Relaxed structures: ScHfTi2Sb2

Films of ScHfTi2Sb2 with (100) faces were cut to different thicknesses. Each has the bulk's composition, and bare surfaces. The in-plane lattice was held at the bulk's, and all atoms relaxed.

The (100) surface of ScHfTi2Sb2 (I4mm), 3.9 Å film, relaxed in r2SCAN:
12
Lattice="3.9877 0 0 0 15.441 0 0 0 14.9732" pbc="T T F"
Sb 1.994 4.714 5.807
Ti 0 2.72 6.347
Sb 1.994 0.707 6.462
Sc 1.994 7.519 6.741
Ti 0 10.891 6.761
Hf 1.994 13.066 7.063
Hf 0 5.345 7.91
Ti 1.994 3.171 8.212
Sc 0 15.24 8.232
Sb 0 8.427 8.511
Ti 1.994 10.44 8.626
Sb 0 12.435 9.166

The (100) surface of ScHfTi2Sb2 (I4mm), 3.9 Å film, relaxed in PBEsol:
12
Lattice="3.9464 0 0 0 15.3215 0 0 0 14.9732" pbc="T T F"
Sb 1.973 4.684 5.799
Ti 0 2.679 6.317
Sb 1.973 0.682 6.423
Sc 1.973 7.495 6.742
Ti 0 10.798 6.822
Hf 1.973 12.974 7.08
Hf 0 5.313 7.894
Ti 1.973 3.137 8.152
Sc 0 15.156 8.232
Sb 0 8.343 8.55
Ti 1.973 10.34 8.656
Sb 0 12.344 9.174

The (100) surface of ScHfTi2Sb2 (I4mm), 5.9 Å film, relaxed in r2SCAN:
18
Lattice="3.9877 0 0 0 15.441 0 0 0 16.9463" pbc="T T F"
Sb 1.994 0.621 6.338
Sb 1.994 4.766 6.393
Ti 0 10.661 6.519
Hf 1.994 13.001 6.494
Sc 1.994 7.7 6.61
Ti 0 2.713 6.652
Sc 0 0.088 8.473
Ti 1.994 2.694 8.473
Hf 0 5.464 8.473
Sb 0 8.473 8.473
Ti 1.994 10.572 8.473
Sb 0 12.636 8.473
Ti 0 2.713 10.294
Sc 1.994 7.7 10.336
Ti 0 10.661 10.427
Hf 1.994 13.001 10.452
Sb 1.994 0.621 10.608
Sb 1.994 4.766 10.553

The (100) surface of ScHfTi2Sb2 (I4mm), 5.9 Å film, relaxed in PBEsol:
18
Lattice="3.9464 0 0 0 15.3215 0 0 0 16.9463" pbc="T T F"
Sb 1.973 0.616 6.352
Sb 1.973 4.736 6.394
Ti 0 10.562 6.55
Hf 1.973 12.9 6.511
Sc 1.973 7.661 6.612
Ti 0 2.694 6.69
Sc 0 0.069 8.473
Ti 1.973 2.693 8.473
Hf 0 5.425 8.473
Sb 0 8.398 8.473
Ti 1.973 10.476 8.473
Sb 0 12.534 8.473
Ti 0 2.694 10.256
Sc 1.973 7.661 10.334
Ti 0 10.562 10.397
Hf 1.973 12.9 10.435
Sb 1.973 0.616 10.594
Sb 1.973 4.736 10.552

The (100) surface of ScHfTi2Sb2 (I4mm), 7.9 Å film, relaxed in r2SCAN:
24
Lattice="3.9877 0 0 0 15.441 0 0 0 18.9195" pbc="T T F"
Sb 1.994 4.721 6.143
Sb 1.994 0.601 6.283
Ti 0 2.687 6.434
Sc 1.994 7.673 6.624
Ti 0 10.71 6.613
Hf 1.994 13.048 6.716
Hf 0 5.446 8.191
Ti 1.994 2.734 8.31
Sc 0 0.038 8.403
Sb 0 8.472 8.499
Ti 1.994 10.528 8.594
Sb 0 12.575 8.715
Sb 1.994 4.855 10.204
Ti 0 2.808 10.325
Sb 1.994 0.751 10.421
Sc 1.994 7.759 10.516
Ti 0 10.454 10.61
Hf 1.994 13.167 10.728
Hf 0 5.328 12.204
Ti 1.994 2.99 12.306
Sc 0 15.394 12.296
Ti 1.994 10.407 12.486
Sb 0 8.321 12.637
Sb 0 12.441 12.776

The (100) surface of ScHfTi2Sb2 (I4mm), 7.9 Å film, relaxed in PBEsol:
24
Lattice="3.9464 0 0 0 15.3215 0 0 0 18.9195" pbc="T T F"
Sb 1.973 4.694 6.156
Sb 1.973 0.599 6.287
Ti 0 2.666 6.444
Sc 1.973 7.645 6.649
Ti 0 10.609 6.673
Hf 1.973 12.949 6.75
Hf 0 5.414 8.194
Ti 1.973 2.716 8.305
Sc 0 0.023 8.382
Sb 0 8.395 8.538
Ti 1.973 10.437 8.632
Sb 0 12.473 8.738
Sb 1.973 4.812 10.181
Ti 0 2.776 10.288
Sb 1.973 0.735 10.381
Sc 1.973 7.684 10.537
Ti 0 10.376 10.615
Hf 1.973 13.075 10.725
Ti 1.973 2.949 12.247
Hf 0 5.288 12.17
Sc 0 15.306 12.27
Ti 1.973 10.327 12.476
Sb 0 8.26 12.633
Sb 0 12.354 12.764

The (100) surface of ScHfTi2Sb2 (I4mm), 9.9 Å film, relaxed in r2SCAN:
30
Lattice="3.9877 0 0 0 15.441 0 0 0 20.8927" pbc="T T F"
Sb 1.994 0.647 6.314
Sb 1.994 4.75 6.332
Ti 0 10.652 6.494
Hf 1.994 13.058 6.547
Ti 0 2.702 6.578
Sc 1.994 7.673 6.602
Sc 0 0.032 8.406
Hf 0 5.436 8.403
Sb 0 8.443 8.441
Ti 1.994 10.513 8.435
Ti 1.994 2.751 8.452
Sb 0 12.56 8.498
Sb 1.994 0.677 10.446
Ti 0 2.756 10.446
Sb 1.994 4.813 10.446
Sc 1.994 7.742 10.446
Ti 0 10.502 10.446
Hf 1.994 13.163 10.446
Ti 1.994 2.751 12.441
Sb 0 12.56 12.395
Sc 0 0.032 12.487
Hf 0 5.436 12.49
Sb 0 8.443 12.452
Ti 1.994 10.513 12.458
Ti 0 2.702 14.315
Sc 1.994 7.673 14.291
Hf 1.994 13.058 14.346
Ti 0 10.652 14.398
Sb 1.994 0.647 14.578
Sb 1.994 4.75 14.561

The (100) surface of ScHfTi2Sb2 (I4mm), 9.9 Å film, relaxed in PBEsol:
30
Lattice="3.9464 0 0 0 15.3215 0 0 0 20.8927" pbc="T T F"
Sb 1.973 0.649 6.359
Sb 1.973 4.717 6.359
Ti 0 10.552 6.545
Ti 0 2.688 6.611
Sc 1.973 7.633 6.616
Hf 1.973 12.967 6.594
Sc 0 0.016 8.426
Hf 0 5.398 8.419
Ti 1.973 2.735 8.469
Sb 0 8.369 8.463
Ti 1.973 10.421 8.463
Sb 0 12.45 8.526
Sb 1.973 0.684 10.446
Ti 0 2.737 10.446
Sb 1.973 4.777 10.446
Sc 1.973 7.677 10.446
Ti 0 10.404 10.446
Hf 1.973 13.084 10.446
Ti 1.973 2.735 12.424
Sb 0 8.369 12.43
Ti 1.973 10.421 12.43
Sb 0 12.45 12.366
Sc 0 0.016 12.466
Hf 0 5.398 12.474
Ti 0 2.688 14.282
Sc 1.973 7.633 14.276
Ti 0 10.552 14.348
Hf 1.973 12.967 14.299
Sb 1.973 0.649 14.534
Sb 1.973 4.717 14.533
